Relaxed structures from a DFT study of these cases:
- F in place of one Si atom in the top plane of the Si-terminated IrSi(011) surface; axes b < a < c
- F in place of one Si atom 1.5 Å below the Si-terminated IrSi(011) surface; axes b < a < c
- F in place of one Si atom 2.7 Å below the Si-terminated IrSi(011) surface; axes b < a < c
- F in place of one Si atom 4.5 Å below the Si-terminated IrSi(011) surface; axes b < a < c

They can include metastable forms, forms that only their symmetry keeps from distorting, and reference structures, such as a clean host or a free molecule. Many lattices were held, and may come from another functional. Learned potentials proposed many of the starting structures, and made any amorphous part.

A slab (1 F, 32 Ir and 31 Si atoms), relaxed in rev-vdW-DF2 with the first 20 atoms held:
64
Lattice="9.0045 0 0 -2.1388 8.7468 0 0 0 24.1" pbc="T T F"
Si 1.628 0.965 5.5
Si 7.384 2.563 5.5
Si 5.061 5.339 5.5
Si 1.812 6.936 5.5
Ir 3.87 0.513 6.288
Ir 8.356 0.492 6.288
Ir 2.784 4.865 6.288
Ir 7.303 4.887 6.288
Ir 0.675 2.987 6.55
Ir 5.194 3.008 6.55
Ir -0.377 7.381 6.55
Ir 4.108 7.36 6.55
Si 6.166 0.937 7.338
Si 2.918 2.535 7.338
Si 0.594 5.311 7.338
Si 6.351 6.908 7.338
Si 2.835 0.018 8.418
Si 8.591 1.615 8.418
Si 6.268 4.391 8.418
Si 3.02 5.989 8.418
Ir -0.476 3.938 9.246
Ir 3.997 3.91 9.246
Ir 2.965 8.308 9.242
Ir -1.575 8.278 9.27
Ir 1.886 2.014 9.444
Ir 6.416 2.073 9.439
Ir 0.856 6.44 9.474
Ir 5.323 6.401 9.485
Si 4.151 1.596 10.192
Si 1.785 4.328 10.225
Si -1.418 5.969 10.223
Si 5.22 8.736 10.237
Si 4.14 5.155 11.325
Si 1.824 7.898 11.335
Si 0.711 0.734 11.361
Si 7.412 3.505 11.364
Ir 5.101 3.049 12.022
Ir 0.685 3.066 12.056
Ir -0.472 7.404 12.103
Ir 4.051 7.465 12.135
Ir 2.986 1.167 12.244
Ir 7.518 1.223 12.25
Ir 6.417 5.547 12.27
Ir 1.935 5.606 12.273
Si 2.894 3.481 13.027
Si -0.311 4.983 13.124
Si 6.338 7.905 13.116
Si 5.269 0.811 13.15
Si 5.399 4.155 14.218
Si -0.192 8.601 14.234
Si 2.971 6.87 14.261
Ir 1.815 2.151 14.794
Ir 0.633 6.471 14.777
Ir 5.316 6.546 14.872
Ir 3.191 4.576 15.023
Ir 6.319 2.077 15.122
Ir 7.58 4.571 15.105
Ir 4.214 0.2 15.174
Ir 8.778 0.261 15.213
Si 4.015 2.523 15.778
Si -1.455 6.874 15.823
Si 4.318 8.501 15.767
Si -0.302 2.648 15.896
F -0.145 2.678 17.527

A slab (1 F, 32 Ir and 31 Si atoms), relaxed in rev-vdW-DF2 with the first 20 atoms held:
64
Lattice="9.0045 0 0 -2.1388 8.7468 0 0 0 24.1" pbc="T T F"
Si 1.628 0.965 5.5
Si 7.384 2.563 5.5
Si 5.061 5.339 5.5
Si 1.812 6.936 5.5
Ir 3.87 0.513 6.288
Ir 8.356 0.492 6.288
Ir 2.784 4.865 6.288
Ir 7.303 4.887 6.288
Ir 0.675 2.987 6.55
Ir 5.194 3.008 6.55
Ir -0.377 7.381 6.55
Ir 4.108 7.36 6.55
Si 6.166 0.937 7.338
Si 2.918 2.535 7.338
Si 0.594 5.311 7.338
Si 6.351 6.908 7.338
Si 2.835 0.018 8.418
Si 8.591 1.615 8.418
Si 6.268 4.391 8.418
Si 3.02 5.989 8.418
Ir -0.47 3.928 9.237
Ir -1.578 8.29 9.248
Ir 2.973 8.304 9.223
Ir 3.994 3.914 9.252
Ir 6.428 2.067 9.443
Ir 0.854 6.434 9.449
Ir 1.887 2.026 9.501
Ir 5.324 6.406 9.483
Si 4.174 1.585 10.191
Si -1.413 5.95 10.196
Si 7.37 0.003 10.276
Si 1.783 4.349 10.263
Si 4.171 5.121 11.336
Si 1.878 7.864 11.323
Si 0.734 0.757 11.351
Si 7.487 3.475 11.367
Ir 5.153 3.028 12.024
Ir -0.439 7.399 11.994
Ir 3.051 1.137 12.227
Ir 4.102 7.416 12.163
Ir 0.695 3.037 12.264
Ir 6.479 5.507 12.253
Ir 1.951 5.575 12.347
Ir 7.572 1.178 12.395
Si 2.994 3.473 13.1
Si 6.417 7.808 13.071
Si 5.266 0.736 13.2
Si -0.305 5.114 13.267
Si 5.459 4.03 14.212
Si -0.03 8.318 14.211
Si 3.056 6.784 14.288
Si -0.276 2.539 14.504
Ir 2.048 1.908 14.754
Ir 5.392 6.424 14.85
Ir 8.875 0.143 15.121
Ir 6.404 1.921 15.099
Ir 3.312 4.475 15.177
Ir 7.546 4.484 15.241
Ir 0.798 6.289 15.168
Ir 4.301 0.048 15.298
Si 4.439 8.367 15.797
Si 4.181 2.395 15.851
Si -1.393 6.825 15.879
F 1.478 4.522 16.313

A slab (1 F, 32 Ir and 31 Si atoms), relaxed in rev-vdW-DF2 with the first 20 atoms held:
64
Lattice="9.0045 0 0 -2.1388 8.7468 0 0 0 24.1" pbc="T T F"
Si 1.628 0.965 5.5
Si 7.384 2.563 5.5
Si 5.061 5.339 5.5
Si 1.812 6.936 5.5
Ir 3.87 0.513 6.288
Ir 8.356 0.492 6.288
Ir 2.784 4.865 6.288
Ir 7.303 4.887 6.288
Ir 0.675 2.987 6.55
Ir 5.194 3.008 6.55
Ir -0.377 7.381 6.55
Ir 4.108 7.36 6.55
Si 6.166 0.937 7.338
Si 2.918 2.535 7.338
Si 0.594 5.311 7.338
Si 6.351 6.908 7.338
Si 2.835 0.018 8.418
Si 8.591 1.615 8.418
Si 6.268 4.391 8.418
Si 3.02 5.989 8.418
Ir 4.008 3.88 9.213
Ir -1.575 8.267 9.243
Ir -0.49 3.94 9.252
Ir 2.94 8.314 9.259
Ir 1.872 2.008 9.441
Ir 5.307 6.386 9.445
Ir 6.412 2.059 9.493
Ir 0.852 6.432 9.471
Si 1.814 4.314 10.174
Si 5.237 8.698 10.198
Si 4.125 1.607 10.251
Si -1.433 5.991 10.26
Si 7.35 3.491 11.332
Si 4.165 5.06 11.322
Si 0.712 0.677 11.381
Si 1.779 7.871 11.358
Ir 0.61 3.044 12.015
Ir 4.042 7.429 12.023
Ir -0.465 7.336 12.147
Ir 7.48 1.167 12.246
Ir 5.106 3.011 12.188
Ir 1.965 5.532 12.19
Ir 2.962 1.142 12.255
Ir 6.407 5.515 12.321
Si -0.293 5.056 13.058
Si 6.334 7.844 13.147
Si 5.148 0.625 13.184
Si 2.88 3.458 13.179
Si -0.317 2.468 14.182
Si 3.277 6.804 14.208
Si 5.523 4.156 14.323
Ir 0.984 6.264 14.736
Ir 6.389 1.945 14.836
Ir 1.965 2.079 15.012
Ir 8.881 0.261 15.137
Ir 5.516 6.462 15.083
Ir 7.791 4.541 15.155
Ir 3.346 4.571 15.259
Ir 4.405 -0.001 15.44
Si -1.095 7.047 15.45
Si 4.233 2.4 15.735
Si 1.025 4.087 15.75
Si 4.536 8.487 15.849
F 0.925 8.047 16.821

A slab (1 F, 32 Ir and 31 Si atoms), relaxed in rev-vdW-DF2 with the first 20 atoms held:
64
Lattice="9.0045 0 0 -2.1388 8.7468 0 0 0 24.1" pbc="T T F"
Si 1.628 0.965 5.5
Si 7.384 2.563 5.5
Si 5.061 5.339 5.5
Si 1.812 6.936 5.5
Ir 3.87 0.513 6.288
Ir 8.356 0.492 6.288
Ir 2.784 4.865 6.288
Ir 7.303 4.887 6.288
Ir 0.675 2.987 6.55
Ir 5.194 3.008 6.55
Ir -0.377 7.381 6.55
Ir 4.108 7.36 6.55
Si 6.166 0.937 7.338
Si 2.918 2.535 7.338
Si 0.594 5.311 7.338
Si 6.351 6.908 7.338
Si 2.835 0.018 8.418
Si 8.591 1.615 8.418
Si 6.268 4.391 8.418
Si 3.02 5.989 8.418
Ir -0.486 3.936 9.246
Ir 4.002 3.893 9.241
Ir -1.575 8.274 9.246
Ir 2.953 8.311 9.268
Ir 1.874 2.022 9.439
Ir 0.855 6.436 9.442
Ir 6.415 2.057 9.486
Ir 5.314 6.387 9.472
Si 4.123 1.602 10.236
Si 1.799 4.335 10.192
Si -1.418 5.986 10.225
Si 5.233 8.706 10.223
Si 7.345 3.502 11.326
Si 4.13 5.1 11.334
Si 0.719 0.714 11.363
Si 1.819 7.883 11.359
Ir 0.614 3.068 12.025
Ir 5.081 3.04 12.136
Ir -0.452 7.354 12.053
Ir 4.062 7.447 12.103
Ir 2.961 1.155 12.248
Ir 1.94 5.569 12.243
Ir 7.504 1.196 12.269
Ir 6.382 5.537 12.274
Si -0.329 5.111 13.026
Si 5.195 0.715 13.114
Si 2.83 3.439 13.146
Si 6.455 7.866 13.125
Si -0.398 2.522 14.219
Si 2.963 6.897 14.234
Si 5.397 4.234 14.261
Ir 0.701 6.48 14.791
Ir 5.228 6.6 14.78
Ir 6.268 2.033 14.868
Ir 7.678 4.568 15.021
Ir 8.721 0.303 15.103
Ir 1.842 2.119 15.107
Ir 4.19 0.166 15.209
Ir 3.166 4.612 15.167
Si 4.131 2.538 15.764
Si 0.863 4.253 15.776
Si 4.339 8.534 15.823
Si -0.286 8.419 15.891
F -0.274 8.263 17.521

A slab (1 F, 32 Ir and 31 Si atoms), relaxed in rev-vdW-DF2 with the first 20 atoms held:
64
Lattice="9.0045 0 0 -2.1388 8.7468 0 0 0 24.1" pbc="T T F"
Si 1.628 0.965 5.5
Si 7.384 2.563 5.5
Si 5.061 5.339 5.5
Si 1.812 6.936 5.5
Ir 3.87 0.513 6.288
Ir 8.356 0.492 6.288
Ir 2.784 4.865 6.288
Ir 7.303 4.887 6.288
Ir 0.675 2.987 6.55
Ir 5.194 3.008 6.55
Ir -0.377 7.381 6.55
Ir 4.108 7.36 6.55
Si 6.166 0.937 7.338
Si 2.918 2.535 7.338
Si 0.594 5.311 7.338
Si 6.351 6.908 7.338
Si 2.835 0.018 8.418
Si 8.591 1.615 8.418
Si 6.268 4.391 8.418
Si 3.02 5.989 8.418
Ir 4 3.906 9.223
Ir -1.575 8.279 9.242
Ir -0.488 3.933 9.251
Ir 2.943 8.305 9.253
Ir 1.873 2.032 9.44
Ir 0.842 6.431 9.43
Ir 5.312 6.397 9.449
Ir 6.412 2.056 9.465
Si 4.133 1.602 10.217
Si 1.814 4.357 10.237
Si -1.437 5.966 10.249
Si 5.237 8.716 10.243
Si 7.423 3.445 11.349
Si 4.209 5.033 11.346
Si 0.767 0.664 11.373
Si 1.874 7.798 11.365
Ir -0.408 7.286 12.048
Ir 0.67 3.01 12.075
Ir 4.115 7.373 12.115
Ir 3.045 1.103 12.209
Ir 5.167 2.973 12.157
Ir 7.578 1.103 12.341
Ir 6.487 5.462 12.342
Ir 2.029 5.476 12.352
Si 5.247 0.64 13.174
Si 2.937 3.359 13.209
Si -0.248 5.057 13.153
Si 6.444 7.781 13.173
Si -0.236 2.403 14.256
Si 5.558 4.058 14.29
Si 3.212 6.732 14.266
F 2.293 0.019 14.624
Ir 6.475 1.917 14.974
Ir 0.953 6.234 14.988
Ir 5.509 6.366 15.031
Ir 8.839 0.169 15.231
Ir 2.038 2.078 15.205
Ir 7.792 4.443 15.221
Ir 3.376 4.501 15.253
Ir 2.311 8.733 15.329
Si -1.229 6.834 15.744
Si 1.03 4.06 15.833
Si 4.519 8.355 15.841
Si 4.361 2.438 15.86

A slab (1 F, 32 Ir and 31 Si atoms), relaxed in rev-vdW-DF2 with the first 20 atoms held:
64
Lattice="9.0045 0 0 -2.1388 8.7468 0 0 0 24.1" pbc="T T F"
Si 1.628 0.965 5.5
Si 7.384 2.563 5.5
Si 5.061 5.339 5.5
Si 1.812 6.936 5.5
Ir 3.87 0.513 6.288
Ir 8.356 0.492 6.288
Ir 2.784 4.865 6.288
Ir 7.303 4.887 6.288
Ir 0.675 2.987 6.55
Ir 5.194 3.008 6.55
Ir -0.377 7.381 6.55
Ir 4.108 7.36 6.55
Si 6.166 0.937 7.338
Si 2.918 2.535 7.338
Si 0.594 5.311 7.338
Si 6.351 6.908 7.338
Si 2.835 0.018 8.418
Si 8.591 1.615 8.418
Si 6.268 4.391 8.418
Si 3.02 5.989 8.418
Ir -0.483 3.932 9.237
Ir -1.562 8.274 9.247
Ir 2.948 8.304 9.248
Ir 4.005 3.902 9.285
Ir 6.409 2.055 9.421
Ir 5.308 6.416 9.447
Ir 1.881 2.033 9.462
Ir 0.847 6.416 9.479
Si 4.137 1.576 10.213
Si -1.446 5.958 10.232
Si 7.384 0 10.252
Si 1.815 4.348 10.277
Si 0.772 0.718 11.343
Si 7.432 3.454 11.33
Si 1.863 7.83 11.347
Si 4.211 5.11 11.351
Ir 5.248 2.982 12.05
Ir 0.591 3.074 12.059
Ir -0.447 7.403 12.12
Ir 4.128 7.41 12.099
Ir 3.095 1.06 12.327
Ir 6.514 5.496 12.33
Ir 1.967 5.634 12.32
Ir 7.616 1.107 12.38
F 3.031 3.187 12.76
Si 5.36 0.665 13.193
Si -0.265 5.047 13.216
Si 6.391 7.779 13.247
Si -0.13 2.311 14.283
Si 5.611 3.994 14.286
Si 3.253 6.667 14.286
Si 0.034 8.349 14.32
Ir 6.577 1.841 15.038
Ir 0.984 6.206 15.034
Ir 5.552 6.288 15.088
Ir 4.429 0.003 15.236
Ir 2.093 1.861 15.162
Ir 8.977 0.049 15.336
Ir 3.392 4.445 15.264
Ir 7.859 4.357 15.295
Si 4.353 2.378 15.754
Si 1.139 3.901 15.774
Si 4.53 8.3 15.839
Si -1.201 6.702 15.859

A slab (1 F, 32 Ir and 31 Si atoms), relaxed in rev-vdW-DF2 with the first 20 atoms held:
64
Lattice="9.0045 0 0 -2.1388 8.7468 0 0 0 24.1" pbc="T T F"
Si 1.628 0.965 5.5
Si 7.384 2.563 5.5
Si 5.061 5.339 5.5
Si 1.812 6.936 5.5
Ir 3.87 0.513 6.288
Ir 8.356 0.492 6.288
Ir 2.784 4.865 6.288
Ir 7.303 4.887 6.288
Ir 0.675 2.987 6.55
Ir 5.194 3.008 6.55
Ir -0.377 7.381 6.55
Ir 4.108 7.36 6.55
Si 6.166 0.937 7.338
Si 2.918 2.535 7.338
Si 0.594 5.311 7.338
Si 6.351 6.908 7.338
Si 2.835 0.018 8.418
Si 8.591 1.615 8.418
Si 6.268 4.391 8.418
Si 3.02 5.989 8.418
Ir -1.604 8.226 9.151
Ir 1.858 2.02 9.317
Ir -0.456 3.937 9.253
Ir 3.998 3.892 9.259
Ir 2.975 8.311 9.261
Ir 0.839 6.465 9.422
Ir 6.426 2.048 9.503
Ir 5.292 6.383 9.473
Si 1.787 4.354 10.222
Si -1.416 5.999 10.198
Si 5.293 8.719 10.25
Si 4.056 1.568 10.261
Si 7.363 3.518 11.306
Si 4.129 5.126 11.323
Si 1.852 7.846 11.323
F 0.859 1.167 11.438
Ir 5.075 3.066 12.037
Ir -0.415 7.324 12.036
Ir 4.089 7.433 12.141
Ir 0.554 3.182 12.217
Ir 6.413 5.532 12.227
Ir 7.467 1.226 12.327
Ir 1.99 5.537 12.332
Ir 3.158 1.05 12.443
Si 6.422 7.853 12.989
Si 2.928 3.445 13.133
Si 5.336 0.765 13.211
Si -0.357 5.176 13.182
Si 5.46 4.093 14.234
Si -0.127 8.494 14.225
Si -0.409 2.512 14.341
Si 3.031 6.838 14.291
Ir 5.372 6.462 14.81
Ir 1.928 2.092 14.921
Ir 8.762 0.222 15.037
Ir 0.782 6.366 15.05
Ir 6.366 1.984 15.125
Ir 4.244 0.138 15.228
Ir 3.233 4.572 15.186
Ir 7.65 4.539 15.261
Si 4.171 2.5 15.81
Si 0.937 4.098 15.809
Si -1.435 6.909 15.759
Si 4.369 8.405 15.817
